Relaxed structures: Cmcm CaPtO3(010) on P-6m2 GaSe(0001)

2 cells of CaPtO3(010) on 4 of GaSe(0001), with [100] along [1-100]; the film is strained by +3.6% and +2.2% in the plane and −2.7% along its normal. The learned potential PET-MAD placed the film on the substrate, for up to three pairs of terminations. DFT then relaxed up to 6 Å on each side of the interface, with the rest of the substrate held and the rest of the film rigid, and the same atoms of each slab alone.

The interface (20 Ca, 32 Ga, 60 O, 20 Pt and 32 Se atoms), relaxed in r2SCAN+rVV10:
164
Lattice="0 6.5122 0 -7.5196 0 0 0 0 69.12" pbc="T T F"
Se -3.761 0.003 7.36
Se -0.001 0.003 7.36
Se -5.641 3.259 7.36
Se -1.881 3.259 7.36
Ga -3.762 2.173 8.521
Ga -0.002 2.173 8.521
Ga -5.642 5.429 8.521
Ga -1.882 5.429 8.521
Ga -7.518 2.171 10.962
Ga -3.759 2.171 10.962
Ga -5.639 5.427 10.962
Ga -1.879 5.427 10.962
Se -3.76 0 12.123
Se 0 0 12.123
Se -5.64 3.256 12.123
Se -1.88 3.256 12.123
Se -5.64 1.085 15.39
Se -1.88 1.085 15.39
Se -3.76 4.341 15.39
Se 0 4.341 15.39
Ga -3.76 0 16.548
Ga 0 0 16.548
Ga -5.64 3.256 16.548
Ga -1.88 3.256 16.548
Ga -3.76 0 18.98
Ga 0 0 18.98
Ga -5.64 3.256 18.98
Ga -1.88 3.256 18.98
Se -5.64 1.085 20.138
Se -1.88 1.085 20.138
Se -3.76 4.341 20.138
Se 0 4.341 20.138
Se -3.76 0 23.405
Se 0 0 23.405
Se -5.64 3.256 23.405
Se -1.88 3.256 23.405
Ga -3.76 2.171 24.562
Ga 0 2.171 24.562
Ga -5.64 5.427 24.562
Ga -1.88 5.427 24.562
Ga -3.76 2.171 26.994
Ga 0 2.171 26.994
Ga -5.64 5.427 26.994
Ga -1.88 5.427 26.994
Se -3.76 0 28.151
Se 0 0 28.151
Se -5.64 3.256 28.151
Se -1.88 3.256 28.151
Se -5.64 1.085 31.418
Se -1.88 1.085 31.418
Se -3.76 4.341 31.418
Se 0 4.341 31.418
Ga -3.749 0.003 32.542
Ga -5.65 3.26 32.539
Ga -1.869 3.248 32.596
Ga -0.012 6.504 32.594
Ga -5.726 3.338 34.947
Ga -3.664 0.073 34.952
Ga -1.788 3.179 35.048
Ga -0.096 6.439 35.043
Se -5.643 1.095 36.032
Se -3.755 4.35 36.047
Se -1.879 1.076 36.311
Se -7.517 4.333 36.304
Ca -4.743 2.718 38.549
Ca -4.747 5.973 38.548
O -6.892 2.718 39.339
O -2.594 2.717 39.338
O -6.895 5.973 39.338
O -2.597 5.976 39.338
O -4.741 1.089 39.914
O -4.748 4.346 39.915
Pt -6.675 1.089 40.572
Pt -2.81 1.09 40.574
Pt -6.679 4.346 40.573
Pt -2.814 4.347 40.571
O -0.982 1.09 41.339
O -0.987 4.346 41.339
O -6.343 2.717 41.814
O -3.146 2.719 41.813
O -6.343 5.973 41.814
O -3.146 5.974 41.814
Ca -4.745 1.089 42.945
Ca -4.744 4.345 42.945
Ca -0.985 2.718 42.964
Ca -0.985 5.974 42.964
O -6.948 1.086 44.099
O -2.541 1.095 44.1
O -6.948 4.342 44.099
O -2.541 4.351 44.1
O -4.744 2.717 44.569
O -4.744 5.973 44.569
Pt -6.625 2.719 45.342
Pt -2.864 2.718 45.342
Pt -6.625 5.975 45.342
Pt -2.864 5.974 45.342
O -0.984 2.723 46.116
O -0.984 5.979 46.116
O -6.304 1.097 46.584
O -3.189 1.085 46.583
O -3.189 4.341 46.583
O -6.304 4.353 46.584
Ca -0.985 1.095 47.735
Ca -4.746 2.718 47.743
Ca -0.985 4.351 47.735
Ca -4.746 5.974 47.743
O -6.948 2.714 48.892
O -2.541 2.723 48.892
O -6.948 5.97 48.892
O -2.541 5.979 48.892
O -4.744 1.089 49.361
O -4.744 4.345 49.361
Pt -6.625 1.091 50.134
Pt -2.864 1.09 50.134
Pt -6.625 4.347 50.134
Pt -2.864 4.346 50.134
O -0.984 1.095 50.908
O -0.984 4.351 50.908
O -6.304 2.725 51.376
O -3.189 2.712 51.375
O -6.304 5.981 51.376
O -3.189 5.969 51.375
Ca -4.746 1.09 52.535
Ca -0.985 2.723 52.527
Ca -4.746 4.346 52.535
Ca -0.985 5.979 52.527
O -6.948 1.086 53.683
O -2.541 1.095 53.684
O -6.948 4.342 53.683
O -2.541 4.351 53.684
O -4.744 2.717 54.153
O -4.744 5.973 54.153
Pt -6.625 2.719 54.926
Pt -2.864 2.718 54.926
Pt -6.625 5.975 54.926
Pt -2.864 5.974 54.926
O -0.984 2.723 55.7
O -0.984 5.979 55.7
O -6.304 1.097 56.168
O -3.189 1.085 56.167
O -3.189 4.341 56.167
O -6.304 4.353 56.168
Ca -0.985 1.095 57.325
Ca -4.745 2.717 57.313
Ca -0.985 4.351 57.325
Ca -4.745 5.973 57.313
O -6.893 2.72 58.475
O -2.597 2.719 58.475
O -6.893 5.976 58.475
O -2.597 5.975 58.475
O -4.744 1.088 58.948
O -4.744 4.344 58.948
Pt -6.566 1.092 59.72
Pt -2.922 1.09 59.72
Pt -6.566 4.348 59.72
Pt -2.922 4.346 59.72
O -0.985 1.085 60.385
O -0.985 4.341 60.385
O -6.367 2.721 60.969
O -3.125 2.719 60.969
O -6.367 5.977 60.969
O -3.125 5.975 60.969
Ca -0.985 2.714 61.718
Ca -0.985 5.97 61.718

The strained slab of Cmcm CaPtO3(010) alone (20 Ca, 60 O and 20 Pt atoms), relaxed in r2SCAN+rVV10:
100
Lattice="0 6.5122 0 -7.5196 0 0 0 0 38.4" pbc="T T F"
Ca -4.746 2.721 7.642
Ca -4.746 5.977 7.642
O -6.888 2.72 8.38
O -2.603 2.722 8.38
O -6.888 5.976 8.38
O -2.604 5.978 8.38
O -4.746 1.093 8.966
O -4.746 4.349 8.966
Pt -6.681 1.092 9.628
Pt -2.81 1.093 9.627
Pt -6.681 4.348 9.627
Pt -2.81 4.349 9.627
O -0.985 1.093 10.402
O -0.986 4.349 10.402
O -6.351 2.72 10.871
O -3.141 2.721 10.871
O -6.351 5.976 10.871
O -3.141 5.977 10.871
Ca -4.746 1.092 12.011
Ca -0.986 2.721 12.028
Ca -4.746 4.348 12.011
Ca -0.986 5.977 12.028
O -6.949 1.089 13.165
O -2.542 1.098 13.166
O -6.949 4.345 13.165
O -2.542 4.354 13.166
O -4.745 2.72 13.635
O -4.745 5.976 13.635
Pt -6.626 2.723 14.408
Pt -2.865 2.721 14.408
Pt -6.626 5.979 14.408
Pt -2.865 5.977 14.408
O -0.985 2.726 15.182
O -0.985 5.982 15.182
O -6.305 1.1 15.65
O -3.19 1.088 15.649
O -3.19 4.344 15.649
O -6.305 4.356 15.65
Ca -0.986 1.098 16.801
Ca -4.748 2.721 16.809
Ca -0.986 4.354 16.801
Ca -4.748 5.977 16.809
O -6.949 2.717 17.957
O -2.542 2.726 17.958
O -6.949 5.973 17.957
O -2.542 5.982 17.958
O -4.745 1.092 18.427
O -4.745 4.348 18.427
Pt -6.626 1.095 19.2
Pt -2.865 1.093 19.2
Pt -2.865 4.349 19.2
Pt -6.626 4.351 19.2
O -0.985 1.098 19.974
O -0.985 4.354 19.974
O -6.305 2.728 20.442
O -3.19 2.716 20.441
O -6.305 5.984 20.442
O -3.19 5.972 20.441
Ca -4.748 1.093 21.601
Ca -0.986 2.726 21.593
Ca -4.748 4.349 21.601
Ca -0.986 5.982 21.593
O -6.949 1.089 22.749
O -6.949 4.345 22.749
O -2.542 1.098 22.75
O -2.542 4.354 22.75
O -4.745 2.72 23.219
O -4.745 5.976 23.219
Pt -6.626 2.723 23.992
Pt -2.865 2.721 23.992
Pt -6.626 5.979 23.992
Pt -2.865 5.977 23.992
O -0.985 2.726 24.766
O -0.985 5.982 24.766
O -6.305 1.1 25.234
O -3.19 1.088 25.233
O -3.19 4.344 25.233
O -6.305 4.356 25.234
Ca -0.987 1.098 26.391
Ca -4.747 2.72 26.378
Ca -0.987 4.354 26.391
Ca -4.747 5.976 26.378
O -6.894 2.723 27.541
O -2.599 2.722 27.541
O -6.894 5.979 27.541
O -2.599 5.978 27.541
O -4.745 1.092 28.014
O -4.745 4.348 28.014
Pt -6.568 1.095 28.786
Pt -2.924 1.094 28.786
Pt -2.924 4.35 28.786
Pt -6.568 4.351 28.786
O -0.986 1.088 29.451
O -0.986 4.344 29.451
O -6.368 2.724 30.035
O -3.126 2.722 30.035
O -6.368 5.98 30.035
O -3.126 5.978 30.035
Ca -0.986 2.718 30.784
Ca -0.986 5.974 30.784

The interface (20 Ca, 32 Ga, 60 O, 20 Pt and 32 Se atoms), relaxed in r2SCAN+rVV10:
164
Lattice="0 6.5122 0 -7.5196 0 0 0 0 69.12" pbc="T T F"
Se -5.641 1.089 7.354
Se -1.881 1.089 7.354
Se -3.761 4.345 7.354
Se -0.001 4.345 7.354
Ga -3.762 0.003 8.516
Ga -0.002 0.003 8.516
Ga -5.642 3.259 8.516
Ga -1.882 3.259 8.516
Ga -7.519 0 10.956
Ga -3.759 0 10.956
Ga -5.639 3.256 10.956
Ga -1.879 3.256 10.956
Se -5.64 1.085 12.117
Se -1.88 1.085 12.117
Se -3.76 4.341 12.117
Se 0 4.341 12.117
Se -3.76 0 15.384
Se 0 0 15.384
Se -5.64 3.256 15.384
Se -1.88 3.256 15.384
Ga -3.76 2.171 16.541
Ga 0 2.171 16.541
Ga -5.64 5.427 16.541
Ga -1.88 5.427 16.541
Ga -3.76 2.171 18.973
Ga 0 2.171 18.973
Ga -5.64 5.427 18.973
Ga -1.88 5.427 18.973
Se -3.76 0 20.13
Se 0 0 20.13
Se -5.64 3.256 20.13
Se -1.88 3.256 20.13
Se -5.64 1.085 23.397
Se -1.88 1.085 23.397
Se -3.76 4.341 23.397
Se 0 4.341 23.397
Ga -3.76 0 24.555
Ga 0 0 24.555
Ga -5.64 3.256 24.555
Ga -1.88 3.256 24.555
Ga -3.76 0 26.987
Ga 0 0 26.987
Ga -5.64 3.256 26.987
Ga -1.88 3.256 26.987
Se -5.64 1.085 28.145
Se -1.88 1.085 28.145
Se -3.76 4.341 28.145
Se 0 4.341 28.145
Se -3.76 0 31.412
Se 0 0 31.412
Se -5.64 3.256 31.412
Se -1.88 3.256 31.412
Ga -0.01 2.174 32.535
Ga -5.629 5.43 32.535
Ga -3.748 2.162 32.588
Ga -1.892 5.418 32.588
Ga -0.09 2.242 34.945
Ga -5.548 5.499 34.944
Ga -3.664 2.091 35.039
Ga -1.972 5.347 35.04
Se -0.002 0.002 36.037
Se -5.635 3.259 36.035
Se -1.878 3.242 36.302
Se -3.759 6.498 36.301
Ca -6.568 1.612 38.548
Ca -6.575 4.868 38.548
O -4.42 1.609 39.339
O -1.199 1.61 39.339
O -4.425 4.867 39.338
O -1.203 4.864 39.339
O -6.575 3.239 39.915
O -6.568 6.495 39.915
Pt -4.641 3.238 40.572
Pt -0.986 3.237 40.574
Pt -4.637 6.493 40.574
Pt -0.982 6.493 40.572
O -2.814 3.237 41.34
O -2.809 6.493 41.34
O -4.973 1.61 41.814
O -0.65 1.608 41.814
O -4.973 4.866 41.814
O -0.65 4.865 41.814
Ca -6.571 3.236 42.945
Ca -6.572 6.492 42.945
Ca -2.812 1.609 42.965
Ca -2.812 4.865 42.965
O -4.368 3.241 44.101
O -1.256 3.232 44.1
O -4.368 6.498 44.101
O -1.256 6.489 44.1
O -6.571 1.607 44.57
O -6.571 4.863 44.57
Pt -4.691 1.609 45.342
Pt -0.932 1.61 45.342
Pt -4.691 4.865 45.342
Pt -0.932 4.866 45.342
O -2.811 1.613 46.116
O -2.811 4.869 46.116
O -5.016 3.231 46.584
O -0.611 3.244 46.584
O -5.016 6.487 46.584
O -0.611 6.5 46.584
Ca -6.573 1.608 47.743
Ca -2.812 3.241 47.736
Ca -6.573 4.864 47.743
Ca -2.812 6.498 47.736
O -4.368 1.613 48.893
O -1.256 1.605 48.892
O -4.368 4.87 48.893
O -1.256 4.861 48.892
O -6.571 3.235 49.362
O -6.571 6.491 49.362
Pt -4.691 3.237 50.134
Pt -0.932 3.238 50.134
Pt -4.691 6.493 50.134
Pt -0.932 6.494 50.134
O -2.811 3.241 50.908
O -2.811 6.497 50.908
O -5.016 1.603 51.376
O -0.611 1.615 51.376
O -5.016 4.859 51.376
O -0.611 4.872 51.376
Ca -2.812 1.613 52.528
Ca -6.573 3.236 52.535
Ca -2.812 4.87 52.528
Ca -6.573 6.492 52.535
O -4.368 3.241 53.685
O -1.256 3.232 53.684
O -4.368 6.498 53.685
O -1.256 6.489 53.684
O -6.571 1.607 54.154
O -6.571 4.863 54.154
Pt -4.691 1.609 54.926
Pt -0.932 1.61 54.926
Pt -4.691 4.865 54.926
Pt -0.932 4.866 54.926
O -2.811 1.613 55.7
O -2.811 4.869 55.7
O -5.016 3.231 56.168
O -0.611 3.244 56.168
O -5.016 6.487 56.168
O -0.611 6.5 56.168
Ca -6.573 1.608 57.313
Ca -2.812 3.241 57.325
Ca -6.573 4.864 57.313
Ca -2.812 6.497 57.325
O -4.424 1.609 58.475
O -1.2 1.61 58.475
O -4.424 4.865 58.475
O -1.2 4.866 58.475
O -6.571 3.235 58.948
O -6.571 6.491 58.948
Pt -4.749 3.237 59.72
Pt -0.874 3.238 59.721
Pt -4.749 6.493 59.72
Pt -0.874 6.494 59.721
O -2.812 3.232 60.386
O -2.812 6.488 60.386
O -4.952 1.609 60.969
O -0.674 1.611 60.97
O -4.952 4.865 60.969
O -0.674 4.867 60.97
Ca -2.812 1.605 61.718
Ca -2.812 4.861 61.718

The interface (20 Ca, 32 Ga, 60 O, 20 Pt and 32 Se atoms), relaxed in r2SCAN+rVV10:
164
Lattice="0 6.5122 0 -7.5196 0 0 0 0 69.12" pbc="T T F"
Se -3.761 0.003 7.385
Se -0.001 0.003 7.385
Se -5.641 3.259 7.385
Se -1.881 3.259 7.385
Ga -3.762 2.173 8.546
Ga -0.002 2.173 8.546
Ga -5.642 5.429 8.546
Ga -1.882 5.429 8.546
Ga -7.518 2.171 10.987
Ga -3.759 2.171 10.987
Ga -5.639 5.427 10.987
Ga -1.879 5.427 10.987
Se -3.76 0 12.148
Se 0 0 12.148
Se -5.64 3.256 12.148
Se -1.88 3.256 12.148
Se -5.64 1.085 15.415
Se -1.88 1.085 15.415
Se -3.76 4.341 15.415
Se 0 4.341 15.415
Ga -3.76 0 16.573
Ga 0 0 16.573
Ga -5.64 3.256 16.573
Ga -1.88 3.256 16.573
Ga -3.76 0 19.005
Ga 0 0 19.005
Ga -5.64 3.256 19.005
Ga -1.88 3.256 19.005
Se -5.64 1.085 20.163
Se -1.88 1.085 20.163
Se -3.76 4.341 20.163
Se 0 4.341 20.163
Se -3.76 0 23.43
Se 0 0 23.43
Se -5.64 3.256 23.43
Se -1.88 3.256 23.43
Ga -3.76 2.171 24.587
Ga 0 2.171 24.587
Ga -5.64 5.427 24.587
Ga -1.88 5.427 24.587
Ga -3.76 2.171 27.019
Ga 0 2.171 27.019
Ga -5.64 5.427 27.019
Ga -1.88 5.427 27.019
Se -3.76 0 28.176
Se 0 0 28.176
Se -5.64 3.256 28.176
Se -1.88 3.256 28.176
Se -5.64 1.085 31.443
Se -1.88 1.085 31.443
Se -3.76 4.341 31.443
Se 0 4.341 31.443
Ga -5.636 3.263 32.565
Ga -1.884 3.25 32.625
Ga -3.746 6.508 32.603
Ga -0.013 6.511 32.588
Ga -0.101 0.009 35.011
Ga -5.616 3.338 34.973
Ga -3.663 6.475 35.041
Ga -1.914 3.173 35.085
Se -5.641 1.091 36.019
Se -0.001 4.342 36.165
Se -1.882 1.066 36.334
Se -3.77 4.337 36.253
Ca -5.959 4.418 38.899
Ca -5.965 1.162 38.956
O -7.494 2.788 39.529
O -4.431 2.789 39.53
O -7.494 6.044 39.528
O -4.431 6.043 39.529
O -2.203 1.159 39.915
O -2.203 4.415 39.912
Pt -3.968 4.416 40.748
Pt -0.436 4.416 40.747
Pt -3.965 1.159 40.755
Pt -0.441 1.16 40.755
O -5.963 1.16 41.462
O -5.962 4.416 41.453
O -3.677 2.788 41.979
O -0.729 2.79 41.978
O -3.677 6.042 41.979
O -0.729 6.042 41.978
Ca -5.963 2.789 43.058
Ca -5.963 6.043 43.058
Ca -2.203 1.159 43.185
Ca -2.203 4.415 43.181
O -4.407 1.156 44.286
O 0 1.165 44.287
O -4.407 4.412 44.286
O 0 4.421 44.287
O -2.203 2.787 44.756
O -2.203 6.043 44.756
Pt -4.083 2.789 45.529
Pt -0.323 2.788 45.529
Pt -4.083 6.045 45.529
Pt -0.323 6.044 45.529
O -5.962 2.793 46.303
O -5.962 6.049 46.303
O -3.763 1.167 46.771
O -0.648 1.154 46.77
O -3.763 4.423 46.771
O -0.648 4.41 46.77
Ca -5.964 1.165 47.922
Ca -2.205 2.788 47.93
Ca -5.964 4.421 47.922
Ca -2.205 6.044 47.93
O -4.407 2.784 49.078
O 0 2.793 49.079
O -4.407 6.04 49.078
O 0 6.049 49.079
O -2.203 1.158 49.548
O -2.203 4.415 49.548
Pt -4.083 1.161 50.32
Pt -0.323 1.16 50.321
Pt -4.083 4.417 50.32
Pt -0.323 4.416 50.321
O -5.962 1.164 51.095
O -5.962 4.42 51.095
O -3.763 2.795 51.563
O -0.648 2.782 51.562
O -0.648 6.038 51.562
O -3.763 6.051 51.563
Ca -2.205 1.159 52.722
Ca -5.964 2.793 52.714
Ca -2.205 4.416 52.722
Ca -5.964 6.049 52.714
O -4.407 1.156 53.87
O 0 1.165 53.871
O -4.407 4.412 53.87
O 0 4.421 53.871
O -2.203 2.787 54.34
O -2.203 6.043 54.34
Pt -4.083 2.789 55.112
Pt -0.323 2.788 55.113
Pt -4.083 6.045 55.112
Pt -0.323 6.044 55.113
O -5.962 2.793 55.887
O -5.962 6.049 55.887
O -3.763 1.167 56.355
O -0.648 1.154 56.354
O -3.763 4.423 56.355
O -0.648 4.41 56.354
Ca -5.964 1.165 57.446
Ca -5.964 4.421 57.446
Ca -2.205 2.787 57.568
Ca -2.205 6.043 57.568
O -7.447 2.789 58.68
O -4.479 2.789 58.679
O -7.447 6.045 58.68
O -4.479 6.045 58.679
O -2.204 1.157 59.203
O -2.204 4.413 59.203
Pt -4.193 1.16 59.901
Pt -0.213 1.161 59.901
Pt -4.193 4.416 59.901
Pt -0.213 4.417 59.901
O -5.963 1.157 60.712
O -5.963 4.413 60.712
O -3.728 2.79 61.139
O -0.681 2.789 61.136
O -3.728 6.046 61.139
O -0.681 6.045 61.136
Ca -2.204 1.162 61.697
Ca -2.204 4.418 61.697

The strained slab of Cmcm CaPtO3(010) alone (20 Ca, 60 O and 20 Pt atoms), relaxed in r2SCAN+rVV10:
100
Lattice="0 6.5122 0 -7.5196 0 0 0 0 35.84" pbc="T T F"
Ca -5.969 1.161 6.591
Ca -5.969 4.418 6.591
O -7.5 2.79 7.119
O -4.438 2.789 7.12
O -7.5 6.046 7.12
O -4.438 6.045 7.119
O -2.209 1.161 7.504
O -2.209 4.417 7.504
Pt -3.96 1.161 8.352
Pt -0.458 1.162 8.352
Pt -3.96 4.417 8.352
Pt -0.458 4.418 8.352
O -5.969 1.161 9.05
O -5.969 4.417 9.05
O -3.678 2.789 9.575
O -0.741 2.79 9.575
O -3.678 6.045 9.575
O -0.741 6.046 9.575
Ca -5.969 2.79 10.657
Ca -5.969 6.046 10.657
Ca -2.209 1.161 10.792
Ca -2.209 4.417 10.792
O -4.413 1.158 11.886
O -0.006 1.167 11.886
O -4.413 4.414 11.886
O -0.006 4.423 11.886
O -2.209 2.788 12.355
O -2.209 6.045 12.355
Pt -4.09 2.791 13.128
Pt -0.329 2.79 13.128
Pt -4.09 6.047 13.128
Pt -0.329 6.046 13.128
O -5.968 2.794 13.902
O -5.968 6.051 13.902
O -3.769 1.169 14.37
O -0.654 1.156 14.369
O -3.769 4.425 14.37
O -0.654 4.412 14.369
Ca -5.97 1.167 15.521
Ca -2.211 2.789 15.529
Ca -5.97 4.423 15.521
Ca -2.211 6.046 15.529
O -4.413 2.786 16.677
O -0.006 2.795 16.678
O -4.413 6.042 16.677
O -0.006 6.051 16.678
O -2.209 1.16 17.147
O -2.209 4.416 17.147
Pt -4.09 1.163 17.92
Pt -0.329 1.162 17.92
Pt -4.09 4.419 17.92
Pt -0.329 4.418 17.92
O -5.968 1.166 18.694
O -5.968 4.422 18.694
O -3.769 2.797 19.162
O -0.654 2.784 19.161
O -0.654 6.04 19.161
O -3.769 6.053 19.162
Ca -2.211 1.161 20.321
Ca -5.97 2.795 20.313
Ca -2.211 4.418 20.321
Ca -5.97 6.051 20.313
O -4.413 1.158 21.469
O -0.006 1.167 21.47
O -4.413 4.414 21.469
O -0.006 4.423 21.47
O -2.209 2.788 21.939
O -2.209 6.045 21.939
Pt -4.09 2.791 22.712
Pt -0.329 2.79 22.712
Pt -4.09 6.047 22.712
Pt -0.329 6.046 22.712
O -5.968 2.794 23.486
O -5.968 6.051 23.486
O -3.769 1.169 23.954
O -0.654 1.156 23.953
O -3.769 4.425 23.954
O -0.654 4.412 23.953
Ca -5.97 1.167 25.045
Ca -5.97 4.423 25.045
Ca -2.211 2.788 25.168
Ca -2.211 6.045 25.168
O -7.454 2.791 26.279
O -4.485 2.791 26.279
O -7.454 6.047 26.279
O -4.485 6.047 26.279
O -2.21 1.159 26.802
O -2.21 4.415 26.802
Pt -4.199 1.162 27.5
Pt -0.22 1.163 27.5
Pt -4.199 4.418 27.5
Pt -0.22 4.419 27.5
O -5.969 1.159 28.312
O -5.969 4.415 28.312
O -3.735 2.792 28.738
O -0.687 2.791 28.735
O -3.735 6.048 28.738
O -0.687 6.047 28.735
Ca -2.21 1.164 29.296
Ca -2.21 4.42 29.296
